Relaxed structures from a DFT study of an O vacancy in amorphous In-Ga-Zn oxide (In:Ga:Zn = 1:3:2)

They can include metastable forms and reference structures, such as a clean host or a free molecule. Learned potentials proposed many of the starting structures, and made any amorphous part.

A periodic cell (Ga36In12O95Zn24, charge +2), relaxed in HSE06:
167
Lattice="12.9185 0 0 0 12.9185 0 0 0 12.9185" pbc="T T T"
O 2.539 2.425 0.18
O 4.567 10.623 0.161
O 4.889 0.326 0.309
Ga 10.259 4.965 0.314
O 10.859 12.145 0.285
O 2.175 5.213 0.362
O 6.779 8.322 0.559
O 6.871 3.224 0.706
O 7.316 12.708 0.705
Zn 7.243 6.464 0.811
Ga 11.057 1.807 0.901
O 1.383 7.846 1.007
O 0.681 10.937 0.993
O 11.611 8.349 1.089
O 9.097 9.963 1.113
In 2.76 11.433 1.137
O 11.248 3.643 1.21
Zn 7.82 1.717 1.354
O 9.056 5.853 1.39
In 9.116 11.986 1.354
Zn 5.589 9.5 1.495
Ga 12.234 12.024 1.466
O 12.524 0.929 1.627
O 5.609 5.583 1.628
Zn 1.384 1.717 1.736
Ga 5.808 12.755 1.905
O 9.6 1.321 1.961
Ga 12.802 7.369 2.064
Ga 5.893 3.852 2.161
In 2.617 4.564 2.247
O 2.522 0.243 2.301
Zn 10.402 9.287 2.299
O 4.451 8.287 2.393
O 0.961 3.452 2.623
O 6.376 1.352 2.725
O 4.18 3.319 2.846
Ga 12.171 4.103 2.776
O 11.991 5.927 2.781
Zn 2.569 8.311 2.774
O 5.752 11.125 2.762
O 2.529 10.316 2.889
O 11.561 10.917 2.908
Ga 4.962 6.668 2.971
Zn 9.61 6.34 3.17
O 3.184 6.128 3.449
O 8.762 11.755 3.378
O 0.609 8.323 3.499
Zn 0.593 10.334 3.519
O 6.9 3.841 3.7
O 9.938 8.15 3.744
Zn 10.076 1.811 3.987
Zn 4.115 10.405 4.096
Ga 2.39 12.812 4.114
O 11.123 3.493 4.162
Ga 10.355 11.609 4.221
Ga 6.877 2.11 4.325
O 6.208 6.531 4.294
Zn 7.156 11.088 4.256
O 11.126 0.265 4.644
Ga 3.814 2.633 4.551
O 0.832 11.953 4.645
O 2.324 1.583 4.839
O 9.013 5.415 4.8
O 3.944 12.167 4.755
O 8.453 1.706 5.034
Ga 7.19 5.155 5.115
Zn 0.02 7.378 5.077
O 4.052 8.825 5.107
O 7.396 9.323 5.079
Ga 9.162 8.856 5.232
O 5.346 1.867 5.356
Zn 3.088 5.649 5.417
Ga 10.585 4.709 5.503
O 10.05 10.48 5.62
Ga 12.596 12.915 5.706
O 3.204 3.811 5.808
In 5.862 8.055 5.756
O 11.781 6.062 5.946
O 6.781 12.059 5.948
O 1.555 6.662 6.146
O 12.669 8.916 6.328
Zn 4.776 12.891 6.275
O 6.33 4.183 6.452
Zn 8.016 0.592 6.568
O 4.284 6.656 6.611
O 12.81 1.491 6.675
In 2.838 8.199 6.733
In 1.849 2.428 6.809
O 9.536 7.94 6.777
O 7.049 6.678 6.871
O 2.335 10.255 6.954
O 10.427 3.845 7.106
Ga 5.496 2.633 7.18
O 9.775 0.253 7.27
Zn 0.346 5.557 7.272
Ga 0.563 10.209 7.327
O 12.462 11.777 7.313
O 3.848 1.456 7.444
Ga 6.51 11.021 7.471
In 11.426 7.908 7.633
O 5.657 9.326 7.606
In 10.116 11.199 7.596
In 10.78 1.95 7.736
O 6.85 1.556 7.897
O 0.821 3.861 7.897
In 5.492 5.573 7.857
Ga 8.339 7.298 7.993
O 5.007 11.964 8.015
O 8.098 11.046 8.37
O 4.874 3.713 8.606
Zn 10.611 5.055 8.635
In 3.742 10.43 8.575
Zn 0.161 0.151 8.749
O 10.723 9.569 8.664
O 12.194 6.388 8.762
O 1.605 1.519 8.932
O 2.976 8.431 8.87
Ga 3.287 0.743 9.052
O 9.069 6.03 9.089
O 0.37 9.545 9.089
Ga 5.902 8.519 9.33
O 11.956 1.599 9.422
O 7.703 8.287 9.434
O 9.279 2.194 9.479
Ga 0.336 2.995 9.47
O 2.636 11.974 9.48
Ga 7.566 1.592 9.588
O 5.425 6.748 9.561
O 11.542 4.054 10.023
Ga 1.553 8.476 10.011
Ga 11.709 10.246 10.068
O 5.054 9.894 10.249
Ga 8.39 11.392 10.153
O 10.213 11.589 10.205
Ga 4.923 3.129 10.311
O 12.792 11.849 10.482
O 7.293 12.897 10.498
O 4.083 1.471 10.603
O 6.712 2.864 10.708
Zn 12.681 5.616 10.7
Zn 8.226 6.759 10.666
Ga 10.366 2.872 10.782
O 1.073 3.979 10.842
Ga 1.627 11.528 10.956
O 1.159 7.023 11.051
Zn 11.206 12.816 11.339
O 4.146 4.316 11.429
Zn 5.028 6.122 11.363
O 1.986 9.752 11.427
O 11.941 9.119 11.494
O 7.605 10.526 11.58
O 6.976 5.713 11.843
Zn 4.036 9.274 11.763
O 9.203 7.881 11.934
O 10.932 1.66 12.016
Ga 2.424 3.905 11.999
Ga 7.44 3.946 12.026
O 9.288 3.925 11.989
In 6.077 11.915 11.988
O 3.883 7.431 12.173
Ga 3.465 1.056 12.35
O 11.429 6.041 12.27
Ga 10.96 7.812 12.33
O 2.318 12.552 12.29
Ga 2.211 6.904 12.566
Ga 8.17 9.178 12.702
Zn 0.394 9.367 12.867

A periodic cell (Ga36In12O95Zn24, charge +2), relaxed in r2SCAN:
167
Lattice="12.9185 0 0 0 12.9185 0 0 0 12.9185" pbc="T T T"
O 2.521 2.334 0.063
Ga 10.265 4.877 0.266
O 10.734 11.847 0.279
O 2.223 5.224 0.368
O 6.63 3.174 0.549
Zn 6.592 1.315 0.578
Zn 4.841 8.761 0.589
O 4.732 10.791 0.616
O 7.184 12.352 0.613
Zn 7.312 6.393 0.755
O 6.824 8.308 0.79
Ga 11.045 1.792 0.921
O 1.431 7.938 0.936
In 2.676 11.299 1.15
O 11.297 3.636 1.21
O 0.596 10.809 1.192
O 11.549 8.104 1.255
O 9.063 5.748 1.389
O 12.542 0.814 1.473
O 8.796 9.949 1.532
Ga 12.116 11.944 1.473
In 9.035 12.131 1.473
Zn 1.448 1.564 1.612
O 5.652 5.614 1.555
Ga 5.723 12.084 1.798
O 9.678 1.219 1.987
Ga 5.7 3.846 2.01
Ga 0.096 7.356 2.078
O 2.578 0.133 2.285
Zn 10.416 9.244 2.335
In 2.242 4.714 2.377
O 5.998 0.908 2.516
O 4.791 8.329 2.516
O 0.969 3.132 2.649
Zn 6.808 9.132 2.645
O 0.156 5.657 2.735
O 4.007 3.454 2.757
Ga 12.261 3.971 2.79
O 2.61 10.218 2.949
Ga 4.99 6.577 2.958
O 11.457 10.865 2.957
O 5.933 10.851 3.13
Zn 9.296 6.279 3.186
Zn 2.784 8.288 3.325
Zn 0.609 10.315 3.437
O 6.777 3.612 3.491
O 3.19 6.25 3.469
O 8.693 11.895 3.51
O 0.647 8.339 3.563
O 9.913 8 3.737
Zn 9.981 1.768 3.885
Ga 6.736 1.788 3.963
O 11.066 3.516 4.109
Zn 4.233 10.389 4.123
Ga 2.388 12.746 4.101
O 6.212 6.395 4.31
Ga 10.31 11.617 4.269
Ga 3.747 2.622 4.419
Zn 7.256 11.195 4.546
O 0.798 11.911 4.607
O 11.096 0.273 4.653
O 7.359 9.119 4.688
O 2.308 1.521 4.806
O 8.898 5.285 4.779
O 3.887 12.079 4.849
O 8.293 1.643 4.855
Ga 7.096 4.846 4.915
Zn 12.906 7.387 5.09
O 3.951 8.737 5.075
O 5.307 1.861 5.205
Ga 9.149 8.77 5.203
Ga 10.534 4.682 5.491
Zn 3.069 5.66 5.454
O 9.874 10.456 5.631
O 3.111 3.815 5.665
Ga 12.587 12.901 5.677
In 5.812 7.993 5.776
O 11.729 6.054 5.899
O 6.705 12.101 6.114
Zn 4.746 0.052 6.238
O 1.525 6.667 6.169
O 12.583 8.915 6.336
O 6.287 4.216 6.417
Zn 7.994 0.71 6.516
O 12.749 1.518 6.596
In 1.809 2.421 6.732
O 4.258 6.65 6.655
O 9.489 7.933 6.781
In 2.802 8.183 6.841
O 6.983 6.843 7.048
O 2.294 10.232 6.996
Ga 5.471 2.664 7.087
O 10.375 3.847 7.111
O 9.722 0.251 7.219
Zn 0.299 5.535 7.247
O 3.845 1.547 7.33
Ga 0.511 10.185 7.346
O 12.42 11.769 7.321
In 10.076 11.199 7.633
In 10.806 1.924 7.693
In 11.393 7.87 7.677
O 5.588 9.432 7.655
Ga 6.398 11.169 7.694
O 6.815 1.583 7.854
O 0.802 3.854 7.861
In 5.522 5.624 7.927
Ga 8.327 7.426 8.099
O 4.846 12.134 8.121
O 8.056 11.009 8.42
O 4.876 3.759 8.554
Zn 10.578 5.027 8.674
O 10.66 9.524 8.7
In 3.686 10.459 8.661
Zn 0.164 0.1 8.795
O 1.6 1.479 8.799
O 12.199 6.337 8.768
Ga 3.321 0.689 8.899
O 3.035 8.454 8.957
O 0.33 9.46 9.106
O 9.154 6.172 9.156
O 11.962 1.589 9.42
O 9.273 2.156 9.437
Ga 0.37 2.97 9.441
Ga 5.873 8.632 9.445
Ga 7.558 1.535 9.549
O 2.501 11.992 9.455
O 5.391 6.849 9.633
O 7.688 8.373 9.565
O 11.543 4.024 10.032
Ga 1.602 8.503 10.095
Ga 11.69 10.183 10.098
Ga 4.895 3.139 10.248
Ga 8.412 11.351 10.204
O 10.221 11.574 10.168
O 5.147 10.152 10.289
O 3.987 1.525 10.428
O 12.739 11.814 10.51
O 7.297 12.845 10.466
O 6.694 2.827 10.652
Ga 10.409 2.76 10.742
Zn 12.741 5.586 10.687
Zn 8.266 6.842 10.74
O 1.113 3.966 10.81
Ga 1.581 11.505 10.97
O 1.261 6.976 11.051
O 4.167 4.337 11.405
Zn 5.031 6.137 11.395
Zn 11.161 12.703 11.437
O 1.865 9.77 11.483
O 11.865 9.104 11.592
O 7.664 10.416 11.603
In 5.878 11.601 11.71
O 7.016 5.705 11.82
O 10.902 1.567 12.034
O 9.285 3.843 11.964
Ga 2.449 3.903 12.017
Ga 7.44 3.909 11.959
Ga 3.435 1.003 12.157
O 11.421 5.973 12.227
O 9.185 7.863 12.154
O 2.305 12.478 12.324
O 4.032 7.463 12.375
Ga 10.981 7.733 12.425
Ga 2.305 6.939 12.588
O 5.025 0.372 12.74
Zn 0.434 9.356 12.839
Ga 8.21 9.238 12.867

A periodic cell (Ga36In12O95Zn24, charge +2), relaxed in HSE06:
167
Lattice="12.9185 0 0 0 12.9185 0 0 0 12.9185" pbc="T T T"
O 2.531 2.33 0.04
Ga 10.259 4.878 0.274
O 10.765 11.905 0.281
O 2.236 5.221 0.361
Zn 6.536 1.295 0.586
O 6.613 3.159 0.554
Zn 4.847 8.76 0.597
O 7.183 12.335 0.629
O 4.737 10.809 0.65
Zn 7.313 6.405 0.757
O 6.843 8.333 0.843
Ga 11.053 1.79 0.911
O 1.427 7.93 0.922
O 11.292 3.636 1.211
O 0.613 10.822 1.184
In 2.685 11.325 1.17
O 11.559 8.091 1.253
O 9.065 5.753 1.395
O 12.55 0.827 1.475
O 8.894 9.986 1.46
Ga 12.137 11.957 1.475
In 9.053 12.136 1.452
Zn 1.454 1.577 1.596
O 5.663 5.612 1.574
Ga 5.771 12.028 1.836
O 9.69 1.211 1.974
Ga 5.7 3.846 2.012
Ga 0.106 7.352 2.074
O 2.567 0.143 2.295
Zn 10.436 9.242 2.332
In 2.24 4.715 2.364
O 5.987 0.866 2.523
O 4.768 8.293 2.518
O 0.977 3.143 2.64
O 0.16 5.651 2.709
Zn 6.721 9.065 2.716
O 4.009 3.465 2.766
Ga 12.266 3.968 2.781
O 2.615 10.218 2.947
Ga 4.97 6.546 2.973
O 11.483 10.869 2.955
Zn 9.306 6.279 3.193
O 5.929 10.818 3.179
Zn 2.787 8.287 3.338
Zn 0.622 10.318 3.433
O 6.77 3.6 3.491
O 3.178 6.23 3.476
O 8.709 11.861 3.483
O 0.654 8.33 3.56
O 9.903 8.009 3.737
Zn 9.977 1.754 3.874
Ga 6.721 1.777 3.957
O 11.069 3.508 4.094
Ga 2.377 12.772 4.109
Zn 4.198 10.405 4.164
O 6.199 6.386 4.318
Ga 10.318 11.601 4.254
Ga 3.744 2.641 4.432
Zn 7.293 11.174 4.557
O 0.798 11.926 4.605
O 11.083 0.254 4.666
O 7.36 9.09 4.713
O 2.307 1.542 4.812
O 8.28 1.613 4.832
O 8.9 5.265 4.772
Ga 7.098 4.838 4.911
O 3.862 12.096 4.868
Zn 12.913 7.395 5.106
O 3.958 8.733 5.093
O 5.304 1.87 5.201
Ga 9.156 8.757 5.215
Ga 10.541 4.663 5.48
Zn 3.052 5.666 5.474
O 9.857 10.457 5.627
O 3.095 3.822 5.674
Ga 12.582 12.902 5.676
In 5.807 7.981 5.787
O 11.743 6.024 5.864
O 6.718 12.091 6.115
Zn 4.757 0.058 6.24
O 1.527 6.691 6.2
O 12.567 8.92 6.343
O 6.288 4.218 6.412
Zn 7.998 0.715 6.515
O 12.743 1.519 6.589
In 1.798 2.427 6.728
O 4.259 6.652 6.667
O 9.502 7.927 6.796
In 2.817 8.184 6.864
O 6.979 6.843 7.047
O 2.29 10.215 7.018
Ga 5.482 2.669 7.092
O 10.378 3.831 7.099
O 9.725 0.258 7.237
Zn 0.277 5.534 7.24
O 3.859 1.556 7.33
Ga 0.507 10.182 7.35
O 12.43 11.769 7.31
In 10.061 11.207 7.619
In 10.81 1.925 7.699
In 11.397 7.902 7.699
O 5.593 9.432 7.659
Ga 6.403 11.165 7.692
O 6.826 1.591 7.857
O 0.801 3.857 7.857
In 5.526 5.628 7.924
Ga 8.325 7.408 8.098
O 4.851 12.122 8.11
O 8.059 11.016 8.426
O 4.901 3.77 8.552
Zn 10.558 5.021 8.662
O 12.164 6.343 8.75
O 10.67 9.562 8.689
In 3.692 10.469 8.67
Zn 0.163 0.104 8.78
O 1.598 1.478 8.767
Ga 3.314 0.702 8.885
O 3.036 8.474 8.965
O 0.315 9.443 9.101
O 9.117 6.141 9.153
O 11.972 1.593 9.403
O 9.273 2.164 9.448
Ga 0.364 2.975 9.431
Ga 5.879 8.637 9.438
O 2.524 12.002 9.467
Ga 7.562 1.54 9.555
O 5.396 6.855 9.621
O 7.688 8.364 9.553
O 11.533 4.025 10.022
Ga 1.597 8.507 10.092
Ga 11.686 10.195 10.107
Ga 4.895 3.147 10.24
Ga 8.417 11.353 10.209
O 10.221 11.568 10.198
O 5.157 10.157 10.287
O 3.955 1.557 10.405
O 12.75 11.817 10.495
O 7.311 12.847 10.465
O 6.688 2.83 10.655
Zn 12.728 5.584 10.689
Zn 8.262 6.838 10.74
Ga 10.393 2.785 10.752
O 1.101 3.958 10.809
O 1.269 6.975 11.042
Ga 1.587 11.51 10.969
O 4.153 4.345 11.381
Zn 5.022 6.143 11.379
Zn 11.174 12.725 11.427
O 1.85 9.774 11.469
O 11.855 9.104 11.594
O 7.653 10.411 11.598
In 5.887 11.598 11.706
O 7.008 5.701 11.832
O 10.921 1.594 12.023
O 9.27 3.847 11.978
Ga 2.446 3.902 12.005
Ga 7.426 3.906 11.971
Ga 3.433 0.999 12.125
O 11.396 5.978 12.221
O 9.172 7.863 12.156
O 2.316 12.471 12.325
O 4.033 7.465 12.381
Ga 10.967 7.737 12.43
O 5.037 0.372 12.648
Ga 2.307 6.938 12.581
Zn 0.435 9.359 12.838
Ga 8.214 9.249 12.873

A periodic cell (Ga36In12O95Zn24, charge +2), relaxed in r2SCAN:
167
Lattice="12.9185 0 0 0 12.9185 0 0 0 12.9185" pbc="T T T"
Zn 4.715 9.064 0.029
O 2.568 2.251 0.05
O 10.719 11.803 0.215
Ga 10.249 4.878 0.341
O 2.129 5.174 0.352
Zn 6.363 1.307 0.638
O 6.511 3.174 0.62
O 7.169 12.295 0.557
Zn 7.266 6.421 0.817
O 4.653 10.798 0.784
Ga 11.05 1.754 0.859
O 1.369 7.896 1.02
O 11.304 3.58 1.18
O 11.485 8.13 1.243
O 0.579 10.789 1.245
In 2.635 11.307 1.215
O 12.556 0.796 1.403
O 9.056 5.736 1.409
O 8.656 9.862 1.382
Ga 12.094 11.943 1.418
In 9.028 12.084 1.43
O 5.406 5.724 1.541
Zn 1.471 1.558 1.614
Ga 5.822 11.903 1.839
O 9.698 1.138 1.932
Ga 5.559 3.984 2.026
Ga 12.875 7.322 2.114
Zn 10.348 9.263 2.303
O 2.534 0.104 2.35
In 2.222 4.746 2.389
O 7.08 7.57 2.351
O 5.935 0.763 2.496
O 0.973 3.12 2.64
O 3.917 3.387 2.7
O 0.097 5.624 2.696
Ga 12.252 3.934 2.77
Zn 7.398 9.348 2.921
O 11.393 10.882 2.892
Ga 5.353 6.875 3.011
O 2.593 10.086 2.967
Zn 2.575 8.149 3.117
Zn 8.865 6.555 3.172
O 6.072 10.784 3.237
O 6.681 3.628 3.446
O 3.142 6.306 3.382
Zn 0.556 10.303 3.422
O 8.653 11.662 3.475
O 0.498 8.345 3.571
Zn 10.018 1.809 3.782
O 9.816 8.16 3.784
Ga 6.649 1.798 3.855
O 4.626 8.371 3.905
O 11.06 3.49 4.087
Zn 4.289 10.263 4.08
Ga 10.292 11.611 4.248
Ga 2.392 12.667 4.157
Ga 3.679 2.627 4.381
O 6.123 6.227 4.53
O 11.063 0.282 4.602
O 8.278 1.728 4.628
O 0.764 11.872 4.625
O 8.863 5.322 4.711
O 2.332 1.441 4.848
Zn 7.231 11.247 4.832
Ga 7.113 4.749 4.938
O 3.878 11.915 4.871
O 7.481 9.251 5.006
O 5.266 1.889 5.134
Zn 12.867 7.449 5.168
Zn 3.051 5.732 5.333
Ga 10.503 4.744 5.392
Ga 9.27 8.866 5.385
Ga 12.557 0.015 5.629
O 2.994 3.858 5.559
O 10.002 10.561 5.735
O 11.79 5.992 5.825
In 5.848 7.998 5.754
Zn 4.771 0.049 6.143
O 1.533 6.765 6.207
O 6.768 12.433 6.214
Zn 8.114 1.025 6.352
O 12.372 8.961 6.357
O 12.75 1.565 6.507
O 6.376 4.197 6.508
O 4.243 6.595 6.608
In 1.817 2.426 6.713
O 9.558 7.853 6.868
O 4.731 9.352 6.859
O 10.318 3.925 7.041
In 2.901 8.146 7.03
O 2.205 10.154 6.972
Ga 5.428 2.714 7.065
O 9.734 0.482 7.176
Zn 0.291 5.518 7.188
O 6.922 6.969 7.216
O 3.868 1.601 7.284
Ga 0.459 10.179 7.272
O 12.377 11.794 7.326
In 10.925 2.071 7.649
In 10.15 11.459 7.661
O 6.836 1.632 7.794
O 0.796 3.841 7.86
In 11.415 7.926 7.861
In 5.508 5.703 7.995
O 4.857 12.27 8.135
Ga 6.731 12.264 8.135
Ga 8.34 7.438 8.168
O 8.105 10.993 8.222
In 3.919 10.413 8.512
O 4.874 3.822 8.574
Zn 10.555 5.028 8.64
O 1.624 1.391 8.724
Zn 0.176 0.063 8.837
Ga 3.378 0.623 8.834
O 12.186 6.287 8.759
O 0.177 9.356 9.046
O 10.39 9.396 8.969
O 3.028 8.509 9.103
O 9.091 6.128 9.211
O 11.996 1.592 9.385
O 9.305 2.338 9.4
Ga 0.423 2.931 9.434
O 2.631 11.882 9.435
Ga 7.603 1.783 9.484
O 7.815 8.532 9.626
Ga 8.779 10.22 9.773
O 7.08 0.046 9.888
O 5.532 6.844 9.854
O 10.31 11.576 9.928
O 11.541 4.036 10.018
Ga 1.535 8.513 10.117
Ga 11.726 10.211 10.12
Ga 4.865 3.167 10.256
Ga 6.063 8.539 10.32
O 5.314 10.231 10.271
O 3.9 1.591 10.352
O 12.815 11.803 10.513
O 6.679 2.889 10.684
Zn 12.715 5.544 10.695
Ga 10.402 2.824 10.773
O 1.121 3.915 10.814
Zn 8.354 6.606 10.869
Ga 1.674 11.473 10.939
O 1.156 6.984 11.076
Zn 11.026 12.661 11.342
O 8.1 10.649 11.441
In 6.281 11.804 11.443
O 4.151 4.321 11.462
O 1.815 9.739 11.52
Zn 5.011 6.085 11.6
O 11.847 9.123 11.619
O 10.836 1.524 11.977
Ga 2.436 3.837 12.047
O 9.266 3.844 12.01
O 7.013 5.656 11.952
Ga 3.456 0.942 12.061
Ga 7.418 3.863 12.086
O 9.167 7.853 12.126
O 11.385 5.961 12.237
O 6.452 8.507 12.246
O 2.333 12.433 12.335
O 5.117 0.347 12.448
O 3.899 7.463 12.436
Ga 10.96 7.726 12.417
Ga 2.18 6.895 12.62
Ga 8.11 9.261 12.651
Zn 0.402 9.346 12.888

A periodic cell (Ga36In12O95Zn24, charge +2), relaxed in HSE06:
167
Lattice="12.9185 0 0 0 12.9185 0 0 0 12.9185" pbc="T T T"
O 2.596 2.232 0.027
Zn 4.719 9.072 0.045
Zn 0.469 9.331 0.001
O 10.73 11.822 0.171
Ga 10.243 4.867 0.347
O 2.144 5.155 0.357
O 7.184 12.279 0.532
Zn 6.331 1.317 0.617
O 6.47 3.194 0.616
Ga 11.049 1.727 0.822
Zn 7.325 6.415 0.812
O 4.641 10.803 0.824
O 1.354 7.861 1.041
O 11.287 3.55 1.163
O 0.601 10.801 1.249
In 2.646 11.332 1.236
O 12.565 0.785 1.348
O 11.44 8.053 1.296
O 8.7 9.888 1.337
O 9.073 5.715 1.444
Ga 12.101 11.936 1.376
In 9.045 12.076 1.396
Zn 1.475 1.554 1.59
O 5.446 5.767 1.583
Ga 5.853 11.893 1.821
O 9.722 1.1 1.917
Ga 5.541 4.018 2.038
Ga 12.864 7.304 2.149
O 7.136 7.66 2.279
Zn 10.365 9.269 2.304
O 2.535 0.111 2.364
In 2.181 4.745 2.392
O 5.946 0.757 2.466
O 0.961 3.107 2.621
O 3.906 3.42 2.717
O 0.053 5.592 2.666
Ga 12.234 3.902 2.752
O 11.404 10.895 2.865
Ga 5.502 6.97 2.987
Zn 7.513 9.403 2.952
O 2.597 10.066 2.955
Zn 2.571 8.129 3.128
Zn 8.905 6.567 3.197
O 6.1 10.796 3.233
O 2.999 6.283 3.44
Zn 0.575 10.303 3.411
O 8.675 11.603 3.446
O 6.667 3.648 3.45
O 0.463 8.344 3.595
Ga 6.626 1.815 3.828
Zn 10.005 1.782 3.772
O 9.741 8.234 3.81
O 4.628 8.356 3.875
Zn 4.304 10.273 4.021
O 11.053 3.458 4.073
Ga 10.307 11.601 4.229
Ga 2.407 12.679 4.17
Ga 3.667 2.646 4.391
O 6.247 6.317 4.504
O 11.068 0.265 4.606
O 8.251 1.678 4.585
O 0.78 11.876 4.619
O 8.885 5.303 4.713
Zn 7.241 11.284 4.831
O 2.335 1.449 4.857
Ga 7.119 4.776 4.932
O 3.89 11.913 4.869
O 5.256 1.892 5.114
O 7.469 9.293 5.056
Zn 12.861 7.465 5.221
Ga 10.521 4.714 5.382
Zn 2.994 5.729 5.353
Ga 9.253 8.915 5.442
Ga 12.572 0.014 5.615
O 2.999 3.849 5.603
O 11.804 5.955 5.793
In 5.838 8.024 5.76
O 10.014 10.604 5.757
Zn 4.788 0.059 6.141
O 6.798 12.441 6.249
O 1.513 6.778 6.277
Zn 8.068 1.117 6.362
O 12.322 8.944 6.431
O 12.761 1.557 6.493
O 6.31 4.245 6.464
O 4.236 6.614 6.576
In 1.814 2.422 6.723
O 9.556 7.934 6.942
O 4.712 9.345 6.875
O 10.329 3.916 7.037
O 2.175 10.132 6.992
Ga 5.393 2.759 7.052
In 2.898 8.141 7.055
O 9.712 0.577 7.154
Zn 0.258 5.503 7.204
O 6.898 6.977 7.21
O 3.872 1.603 7.282
Ga 0.434 10.168 7.296
O 12.376 11.795 7.316
In 10.971 2.093 7.644
In 10.135 11.591 7.634
O 6.82 1.742 7.767
O 0.769 3.816 7.866
In 5.473 5.733 7.981
In 11.397 7.937 7.96
Ga 6.743 12.166 8.127
O 4.869 12.257 8.12
Ga 8.318 7.398 8.172
O 8.164 10.936 8.211
In 3.901 10.425 8.5
O 4.852 3.86 8.564
O 1.632 1.383 8.716
Zn 10.523 5.005 8.657
Zn 0.197 0.04 8.838
Ga 3.386 0.627 8.825
O 12.152 6.258 8.769
O 3.027 8.527 9.111
O 0.172 9.343 9.076
O 9.019 6.06 9.199
O 10.382 9.122 9.329
O 12.009 1.563 9.366
Ga 7.582 1.808 9.444
O 9.288 2.341 9.406
Ga 0.417 2.912 9.444
O 2.638 11.89 9.438
O 7.773 8.486 9.622
Ga 8.825 10.119 9.75
O 7.107 0.044 9.813
O 5.475 6.866 9.839
O 10.387 11.524 9.802
O 11.522 4.003 10.025
Ga 1.549 8.502 10.137
Ga 4.853 3.185 10.233
Ga 11.744 10.155 10.186
O 5.349 10.267 10.217
O 3.902 1.603 10.333
Ga 6.033 8.553 10.302
O 12.835 11.78 10.531
O 6.66 2.889 10.675
Zn 12.698 5.527 10.703
Ga 10.349 2.836 10.788
O 1.107 3.892 10.826
Zn 8.353 6.635 10.861
Ga 1.694 11.468 10.948
O 1.167 6.974 11.086
Zn 11.047 12.657 11.27
O 4.134 4.331 11.44
O 8.149 10.645 11.391
In 6.345 11.812 11.389
O 1.841 9.735 11.521
Zn 4.992 6.101 11.585
O 11.884 9.13 11.726
O 10.794 1.505 11.947
O 7.001 5.671 11.948
Ga 3.485 0.929 12.034
Ga 2.437 3.824 12.043
O 9.231 3.841 12.032
Ga 7.382 3.875 12.079
O 11.352 5.957 12.226
O 9.155 7.839 12.162
O 6.44 8.571 12.214
O 2.372 12.422 12.335
O 5.159 0.336 12.374
Ga 10.955 7.724 12.449
O 3.889 7.467 12.463
Ga 2.18 6.877 12.637
Ga 8.114 9.277 12.629
